Relaxed surfaces of CaLa3Sb4S12 (P1)

Miller indices refer to the conventional cell with roughly a = 11.8 Å, b = 3.9 Å, c = 10.6 Å, alpha = 89.9°, beta = 90.5°, gamma = 90.1°. A slab's termination, or an adsorbate's site, needn't be the most stable one. Unless it was free, the lattice is the bulk crystal's, which may come from another functional.

A (10-1) slab (2 Ca, 6 La, 24 S and 8 Sb atoms), relaxed in r2SCAN with the first 22 atoms held:
40
Lattice="3.9855 0 0 0.019 15.7644 0 0 0 32.7815" pbc="T T F"
S 3.878 13.466 12.229
S 1.943 4.231 12.553
S 3.869 7.597 13.214
S 1.9 0.383 13.671
Ca 3.91 2.56 13.789
La 3.898 10.578 13.78
Sb 3.562 14.387 14.496
S 1.961 12.455 14.959
Sb 2.164 6.998 15.11
S 1.917 9.385 15.649
S 1.833 3.81 15.762
S 3.823 6.793 17.019
S 3.827 1.211 17.187
Sb 0.063 3.619 17.537
S 3.793 14.034 17.73
Sb 2.133 12.194 18.233
La 1.83 8.179 18.776
La 1.813 0.126 19.015
S 3.822 10.347 18.986
S 1.787 3.118 19.58
S 3.784 6.525 20.171
S 1.867 13.054 20.496
S 1.856 12.606 9.048
S 3.819 8.849 9.206
S 3.853 5.481 9.734
Sb 3.739 11.166 10.045
Sb 2.229 3.626 10.255
S 3.86 1.416 10.664
La 1.871 7.415 10.901
La 1.884 15.136 10.979
S 1.891 10.184 11.78
S 3.792 0.654 21.072
Ca 3.844 11.312 21.475
S 1.857 9.262 21.745
La 3.805 3.571 21.763
Sb 3.406 7.337 22.464
Sb 1.813 15.727 22.917
S 1.862 5.439 22.97
S 1.806 2.271 23.554
S 3.806 14.623 24.086

A (101) slab (2 Ca, 6 La, 24 S and 8 Sb atoms), relaxed in r2SCAN with the first 22 atoms held:
40
Lattice="3.9855 0 0 -0.1707 15.9961 0 0 0 32.5366" pbc="T T F"
S 1.898 10.354 12.192
S 3.902 3.849 12.663
S 1.976 0.26 13.071
S 3.85 7.726 13.68
La 1.811 13.317 13.757
La 1.888 5.536 13.955
Sb 2.145 9.538 14.498
Sb 3.619 0.872 14.916
S 3.804 11.41 14.927
S 3.85 4.042 15.647
S 3.765 14.508 15.564
S 2.018 1.104 16.889
S 1.924 6.673 16.946
Sb 2.19 4.325 17.534
S 1.814 9.811 17.741
Sb 0.044 11.55 18.14
La 3.784 15.709 18.615
Ca 3.891 7.704 18.751
S 1.768 13.52 18.878
S 3.879 4.856 19.456
S 1.974 1.428 20.019
S 3.808 10.92 20.49
S 3.779 11.257 9.047
S 1.708 14.914 9.034
S 1.896 2.526 9.823
Sb 1.652 12.727 9.974
Sb 3.925 4.184 10.268
Ca 3.866 0.234 10.703
S 1.87 6.632 10.812
La 3.862 8.626 10.957
S 3.808 13.62 11.711
S 1.879 7.572 20.755
La 1.784 12.615 21.6
La 1.922 4.801 21.709
S 3.742 14.731 21.809
Sb 2.275 0.899 22.35
Sb 0.079 8.52 22.396
S 3.904 2.752 22.808
S -0.04 6.245 23.349
S 1.899 9.984 23.422

A (10-1) slab (6 Ca, 18 La, 72 S and 24 Sb atoms), relaxed in r2SCAN with the first 60 atoms held:
120
Lattice="11.9565 0 0 0.019 15.7644 0 0 0 32.0641" pbc="T T F"
S 1.957 1.236 12.29
S 5.943 1.236 12.29
S 9.928 1.236 12.29
S 3.954 4.642 12.882
S 7.94 4.642 12.882
S 11.925 4.642 12.882
S 2.038 11.171 13.206
S 6.023 11.171 13.206
S 10.009 11.171 13.206
S 3.964 14.538 13.867
S 7.949 14.538 13.867
S 11.935 14.538 13.867
S 1.995 7.324 14.324
S 5.981 7.324 14.324
S 9.966 7.324 14.324
La 3.974 1.754 14.433
La 7.959 1.754 14.433
La 11.945 1.754 14.433
Ca 0.019 9.501 14.442
Ca 4.004 9.501 14.442
Ca 7.99 9.501 14.442
Sb 3.637 5.563 15.149
Sb 7.623 5.563 15.149
Sb 11.608 5.563 15.149
S 2.037 3.632 15.612
S 6.022 3.632 15.612
S 10.008 3.632 15.612
Sb 2.259 13.939 15.762
Sb 6.244 13.939 15.762
Sb 10.23 13.939 15.762
S 1.993 0.561 16.302
S 5.978 0.561 16.302
S 9.964 0.561 16.302
S 1.928 10.751 16.415
S 5.914 10.751 16.415
S 9.899 10.751 16.415
S 3.917 13.734 17.672
S 7.903 13.734 17.672
S 11.888 13.734 17.672
S 3.921 8.152 17.84
S 7.907 8.152 17.84
S 11.892 8.152 17.84
Sb 0.157 10.56 18.19
Sb 4.143 10.56 18.19
Sb 8.128 10.56 18.19
S 3.869 5.211 18.383
S 7.854 5.211 18.383
S 11.84 5.211 18.383
Sb 2.209 3.371 18.886
Sb 6.195 3.371 18.886
Sb 10.18 3.371 18.886
La 1.924 15.12 19.429
La 5.91 15.12 19.429
La 9.895 15.12 19.429
S 3.898 1.524 19.639
S 7.883 1.524 19.639
S 11.869 1.524 19.639
La 1.907 7.067 19.667
La 5.893 7.067 19.667
La 9.878 7.067 19.667
Sb 1.22 4.534 7.877
S 1.459 2.206 8.565
S 6.417 1.936 8.663
S 10.049 2.489 8.721
S 3.344 4.669 9.181
S 11.938 5.861 9.449
S 3.928 6.636 9.391
S 7.907 5.356 9.565
S 7.954 14.608 9.828
S 11.893 15.129 9.897
S 4.062 15.182 9.853
Sb 8.094 2.958 10.098
S 8.018 12.561 10.249
Sb 4.519 1.734 10.306
S 0.112 12.101 10.332
S 3.881 12.176 10.323
Sb 11.741 1.691 10.376
Sb 2.149 10.506 10.894
Sb 5.965 10.168 11.016
Sb 10.324 10.323 10.958
La 2.024 6.325 11.491
La 5.988 6.3 11.549
La 9.925 6.278 11.53
S 7.915 8.474 11.616
S 11.878 8.514 11.699
La 5.942 13.977 11.707
La 2.016 14.11 11.655
S 4.153 8.62 11.78
La 9.982 14.014 11.756
S 6.004 10.018 20.332
S 1.894 9.9 20.435
S 9.782 10.027 20.362
S 3.86 13.489 20.924
S 11.826 13.531 20.959
S 7.848 13.558 20.964
S 1.976 4.218 21.253
S 5.953 4.224 21.285
S 9.938 4.223 21.287
S 3.996 7.526 21.943
S 11.778 7.569 21.941
S 7.889 7.539 21.995
Ca 3.918 2.441 22.094
Ca 7.91 2.452 22.096
Ca 11.932 2.458 22.09
La 4.006 10.596 22.226
La 11.771 10.677 22.263
S 1.934 0.412 22.455
S 5.878 0.47 22.5
S 9.922 0.496 22.511
La 7.883 10.662 22.477
Sb 3.465 14.218 23.221
Sb 7.455 14.378 23.239
Sb 11.435 14.374 23.235
Sb 5.804 7.118 23.497
Sb 9.985 7.13 23.498
S 1.996 12.17 23.646
S 5.907 12.484 23.7
S 9.897 12.484 23.707
S 5.824 9.371 24.26
S 9.954 9.385 24.26
